Relaxed surfaces of OSc2La2 (P-3m1)

Miller indices refer to the conventional cell with roughly a = 3.5 Å, c = 11.8 Å. A slab's termination, or an adsorbate's site, needn't be the most stable one. Unless it was free, the lattice is the bulk crystal's, which may come from another functional.

A (0001) slab (2 La, 1 O and 2 Sc atoms), relaxed in r2SCAN:
5
Lattice="3.3507 0 0 -1.6753 2.9018 0 0 0 24.1646" pbc="T T F"
La 0 1.935 7.9
Sc 1.675 0.967 10.866
O 0 0 12.082
Sc 0 1.935 13.299
La 1.675 0.967 16.264

A (01-12) slab (12 La, 6 O and 12 Sc atoms), relaxed in r2SCAN:
30
Lattice="3.3507 0 0 0 13.2297 0 0 0 29.3667" pbc="T T F"
La 1.675 7.071 7.695
La 1.675 3.1 7.927
Sc 0 10.448 8.293
O 1.675 11.822 8.421
Sc 0 0.112 8.814
La 0 4.581 10.245
La 0 8.206 10.6
Sc 1.675 11.61 10.708
O 0 13.211 10.964
Sc 1.675 1.477 11.157
La 1.675 6.002 13.223
Sc 0 13.005 13.15
O 1.675 1.288 13.424
La 1.675 9.847 13.587
Sc 0 2.796 13.721
Sc 1.675 1.023 15.646
La 0 7.201 15.78
O 0 2.531 15.943
La 0 11.046 16.144
Sc 1.675 4.043 16.216
Sc 0 2.342 18.21
O 1.675 3.838 18.403
Sc 0 5.438 18.659
La 1.675 8.843 18.767
La 1.675 12.468 19.122
Sc 1.675 3.706 20.553
O 0 5.226 20.946
Sc 1.675 6.6 21.074
La 0 0.719 21.44
La 0 9.978 21.672

A (01-13) slab (12 La, 6 O and 12 Sc atoms), relaxed in r2SCAN:
30
Lattice="3.3507 0 0 -1.6753 14.7352 0 0 0 29.2607" pbc="T T F"
La 0 4.296 7.939
La 1.675 9.659 9.07
O 1.675 14.606 9.067
Sc 1.675 1.421 9.205
Sc 0 13.216 9.152
La 1.675 6.046 10.026
Sc 0 3.144 11.288
Sc 0 0.035 11.356
O 1.675 1.64 11.367
La 0 11.338 11.685
La 0 8.118 12.461
O 0 3.395 13.532
Sc 1.675 4.95 13.498
Sc 1.675 1.837 13.569
La 1.675 13.328 14.327
La 1.675 9.979 14.934
O 1.675 5.176 15.729
Sc 0 6.734 15.692
Sc 0 3.621 15.763
La 1.675 0.454 16.8
La 0 11.969 17.576
O 0 6.931 17.894
Sc 1.675 8.537 17.905
Sc 1.675 5.428 17.973
La 0 2.526 19.235
Sc 0 7.151 20.055
Sc 0 10.091 20.108
O 1.675 8.7 20.193
La 1.675 13.648 20.19
La 1.675 4.275 21.321

A (01-11) slab (12 La, 6 O and 12 Sc atoms), relaxed in r2SCAN with the first 14 atoms held:
30
Lattice="3.3507 0 0 -1.6753 12.2379 0 0 0 31.4724" pbc="T T F"
Sc 0 2.08 12.164
La 1.675 5.287 12.376
La 1.675 9.015 13.458
Sc 0 12.222 13.671
O 0 1.376 14.327
Sc 1.675 2.768 14.983
La 0 5.976 15.195
La 0 9.703 16.277
Sc 0 0.672 16.49
O 1.675 2.064 17.146
Sc 0 3.456 17.802
La 1.675 6.664 18.014
La 1.675 10.391 19.096
Sc 1.675 1.36 19.309
La 1.675 7.706 7.182
Sc 0 10.759 8.435
O 1.675 12.098 8.851
La 0 4.539 9.435
Sc 1.675 1.233 9.559
La 0 8.029 10.185
Sc 1.675 11.38 11.031
O 1.675 0.655 11.616
O 0 2.785 19.857
Sc 1.675 4.298 20.441
La 0 7.649 21.287
Sc 0 2.207 21.914
La 0 11.139 22.037
O 1.675 3.58 22.622
Sc 0 4.919 23.037
La 1.675 7.972 24.29
